Relaxed surfaces of CsLuZnSe3 (Cmcm)

Miller indices refer to the conventional cell with roughly a = 4.1 Å, b = 15.7 Å, c = 10.8 Å. A slab's termination, or an adsorbate's site, needn't be the most stable one. Unless it was free, the lattice is the bulk crystal's, which may come from another functional.

A (010) slab (4 Cs, 4 Lu, 12 Se and 4 Zn atoms), relaxed in r2SCAN+rVV10:
24
Lattice="4.0645 0 0 0 10.7294 0 0 0 32.445" pbc="T T F"
Cs 0 2.682 8.546
Se 2.032 0.609 10.429
Se 2.032 4.756 10.429
Se 0 8.047 11.339
Zn 2.032 2.682 11.708
Lu 0 5.411 12.283
Lu 0 10.683 12.283
Zn 2.032 8.047 12.819
Se 0 2.682 13.158
Se 2.032 5.971 14.114
Se 2.032 10.123 14.114
Cs 2.032 2.682 16.112
Cs 0 8.047 16.333
Se 0 0.606 18.331
Se 0 4.759 18.331
Se 2.032 8.047 19.287
Zn 0 2.682 19.626
Lu 2.032 0.047 20.162
Lu 2.032 5.318 20.162
Zn 0 8.047 20.737
Se 2.032 2.682 21.106
Se 0 5.973 22.015
Se 0 10.121 22.015
Cs 2.032 8.047 23.899

A (010) slab (4 Cs, 4 Lu, 12 Se and 4 Zn atoms), relaxed in r2SCAN+rVV10:
24
Lattice="4.0645 0 0 0 10.7294 0 0 0 31.924" pbc="T T F"
Cs 0 8.047 8.595
Se 0 0.518 10.129
Se 0 4.846 10.129
Zn 0 2.682 11.187
Se 2.032 8.047 11.264
Lu 2.032 0.031 12.007
Lu 2.032 5.334 12.007
Se 2.032 2.682 12.771
Zn 0 8.047 12.783
Se 0 5.927 13.898
Se 0 10.168 13.898
Cs 0 2.682 15.776
Cs 2.032 8.047 16.148
Se 2.032 0.562 18.026
Se 2.032 4.803 18.026
Zn 2.032 2.682 19.141
Se 0 8.047 19.153
Lu 0 5.395 19.917
Lu 0 10.699 19.917
Se 0 2.682 20.66
Zn 2.032 8.047 20.737
Se 2.032 5.883 21.795
Se 2.032 10.211 21.795
Cs 2.032 2.682 23.329

A (130) slab (8 Cs, 8 Lu, 24 Se and 8 Zn atoms), relaxed in r2SCAN+rVV10:
48
Lattice="9.9808 0 0 0 10.7294 0 0 0 28.463" pbc="T T F"
Cs 0.78 2.682 8.586
Zn 6.813 2.682 8.665
Se 7.692 0.546 8.824
Se 7.692 4.819 8.824
Se 4.371 2.682 8.988
Lu 5.176 0.01 9.725
Lu 5.176 5.355 9.725
Cs 9.393 8.047 9.75
Se 5.684 8.047 9.776
Se 2.434 5.899 9.872
Se 2.434 10.195 9.872
Zn 3.333 8.047 10.54
Zn 4.286 2.682 11.494
Cs 8.317 2.682 11.966
Se 1.877 2.682 12.119
Se 5.283 0.619 12.335
Se 5.283 4.746 12.335
Lu 2.513 5.383 12.64
Lu 2.513 10.711 12.64
Se 9.81 5.958 13.064
Se 3.209 8.047 13.123
Se 9.81 10.136 13.064
Cs 6.827 8.047 13.182
Zn 0.791 8.047 13.811
Zn 1.79 2.682 14.652
Cs 5.735 2.682 15.281
Se 9.354 2.682 15.34
Se 2.753 0.593 15.399
Se 2.753 4.771 15.399
Lu 0.068 0.018 15.823
Lu 0.068 5.347 15.823
Se 7.279 5.984 16.128
Se 7.279 10.11 16.128
Se 0.705 8.047 16.344
Cs 4.246 8.047 16.497
Zn 8.277 8.047 16.969
Zn 9.23 2.682 17.923
Se 0.148 0.535 18.591
Se 0.148 4.83 18.591
Cs 3.169 2.682 18.713
Se 6.878 2.682 18.687
Lu 7.386 5.375 18.738
Lu 7.386 10.719 18.738
Se 8.192 8.047 19.475
Se 4.871 5.91 19.639
Se 4.871 10.184 19.639
Zn 5.749 8.047 19.798
Cs 1.802 8.047 19.877

A (150) slab (10 Cs, 10 Lu, 30 Se and 10 Zn atoms), relaxed in r2SCAN+rVV10:
60
Lattice="10.7294 0 0 0 12.8724 0 0 0 27.8359" pbc="T T F"
Cs 8.047 2.088 8.195
Se 2.682 10.173 8.356
Zn 2.682 7.743 8.658
Se 5.914 12.239 8.76
Se 10.18 12.239 8.76
Se 0.548 6.882 9.01
Se 4.816 6.882 9.01
Lu 0.023 9.555 9.262
Lu 5.342 9.555 9.262
Se 8.047 9.066 9.459
Cs 2.682 3.875 9.555
Zn 8.047 11.513 9.641
Cs 8.047 5.698 10.59
Zn 2.682 10.867 10.745
Se 2.682 0.485 10.753
Se 5.965 2.705 11.188
Se 10.129 2.705 11.188
Lu 5.37 12.845 11.44
Lu 10.724 12.845 11.44
Se 0.621 10.095 11.824
Se 4.744 10.095 11.824
Se 8.047 12.323 12.108
Zn 8.047 1.951 12.185
Cs 2.682 7.072 12.208
Cs 8.047 8.865 13.069
Zn 2.682 1.151 13.167
Se 2.682 3.682 13.227
Se 5.954 5.899 13.678
Se 10.14 5.899 13.678
Lu 0 3.17 13.918
Lu 5.365 3.17 13.918
Se 0.59 0.441 14.158
Se 4.775 0.441 14.158
Se 8.047 2.659 14.609
Zn 8.047 5.189 14.669
Cs 2.682 10.347 14.766
Cs 8.047 12.141 15.628
Zn 2.682 4.389 15.651
Se 2.682 6.89 15.728
Se 5.986 9.118 16.012
Se 10.108 9.118 16.012
Lu 0.006 6.368 16.396
Lu 5.359 6.368 16.396
Se 0.6 3.635 16.648
Se 4.765 3.635 16.648
Se 8.047 5.855 17.083
Zn 8.047 8.346 17.091
Cs 2.682 0.642 17.246
Zn 2.682 7.699 18.195
Cs 8.047 2.465 18.281
Se 2.682 10.146 18.377
Lu 5.388 9.658 18.574
Lu 10.706 9.658 18.574
Se 5.913 12.331 18.826
Se 10.181 12.331 18.826
Se 0.55 6.974 19.076
Se 4.815 6.974 19.076
Zn 8.047 11.47 19.178
Se 8.047 9.04 19.48
Cs 2.682 4.252 19.641

A (011) slab (6 Cs, 6 Lu, 18 Se and 6 Zn atoms), relaxed in r2SCAN+rVV10:
36
Lattice="4.0645 0 0 0 19.1024 0 0 0 30.4213" pbc="T T F"
Zn 0 1.484 8.533
Se 2.032 2.702 8.819
Se 0 18.353 9.276
Se 2.032 8.256 10.214
Cs 0 5.151 10.693
Lu 2.032 0.483 10.763
Lu 0 10.12 10.934
Cs 0 14.835 10.923
Se 2.032 11.929 11.065
Se 0 1.722 12.295
Se 2.032 17.381 12.515
Zn 2.032 8.036 12.609
Zn 0 18.639 13.337
Se 0 9.279 13.521
Se 2.032 5.861 13.668
Se 0 14.735 14.665
Cs 2.032 11.749 15.107
Lu 0 7.05 15.211
Lu 2.032 16.601 15.211
Cs 2.032 2.351 15.314
Se 0 18.466 15.756
Se 2.032 8.238 16.754
Se 0 4.82 16.9
Zn 0 14.562 17.084
Zn 2.032 6.063 17.812
Se 2.032 15.821 17.907
Se 0 12.377 18.127
Se 2.032 2.17 19.356
Lu 0 3.979 19.488
Cs 0 18.366 19.499
Cs 0 8.948 19.728
Lu 2.032 13.616 19.658
Se 2.032 5.843 20.208
Se 0 14.849 21.145
Se 2.032 11.397 21.603
Zn 0 12.615 21.888

A (010) slab (8 Cs, 8 Lu, 24 Se and 8 Zn atoms), relaxed in r2SCAN+rVV10:
48
Lattice="8.1291 0 0 0 10.7294 0 0 0 32.445" pbc="T T F"
Cs 8.081 2.682 8.487
Cs 2.079 8.047 8.789
Se 2.036 0.572 10.398
Se 6.089 0.57 10.42
Se 2.036 4.793 10.398
Se 6.089 4.794 10.42
Se 4.106 8.047 11.445
Se 8.099 8.047 11.429
Zn 2.071 2.682 11.601
Zn 6.047 2.682 11.585
Lu 4.076 5.369 12.277
Lu 8.118 5.366 12.277
Lu 4.076 10.725 12.277
Lu 8.118 10.728 12.277
Zn 2.03 8.047 12.909
Zn 6.107 8.047 12.959
Se 0.008 2.682 13.084
Se 4.055 2.682 13.123
Se 2.033 5.95 14.124
Se 6.097 5.943 14.15
Se 2.033 10.144 14.124
Se 6.097 10.151 14.15
Cs 2.018 2.682 16.08
Cs 6.109 2.682 16.08
Cs 0.014 8.047 16.365
Cs 4.053 8.047 16.365
Se 4.065 0.579 18.295
Se 8.128 0.585 18.321
Se 4.065 4.786 18.295
Se 8.128 4.78 18.321
Se 6.107 8.047 19.322
Se 2.024 8.047 19.361
Zn 0.002 2.682 19.536
Zn 4.054 2.682 19.486
Lu 2.044 0.002 20.168
Lu 6.086 0.005 20.168
Lu 2.044 5.363 20.168
Lu 6.086 5.36 20.168
Zn 8.09 8.047 20.844
Zn 4.114 8.047 20.86
Se 2.062 2.682 21.016
Se 6.056 2.682 21
Se 4.072 5.935 22.025
Se 8.126 5.937 22.047
Se 4.072 10.159 22.025
Se 8.126 10.157 22.047
Cs 8.082 2.682 23.656
Cs 2.08 8.047 23.958
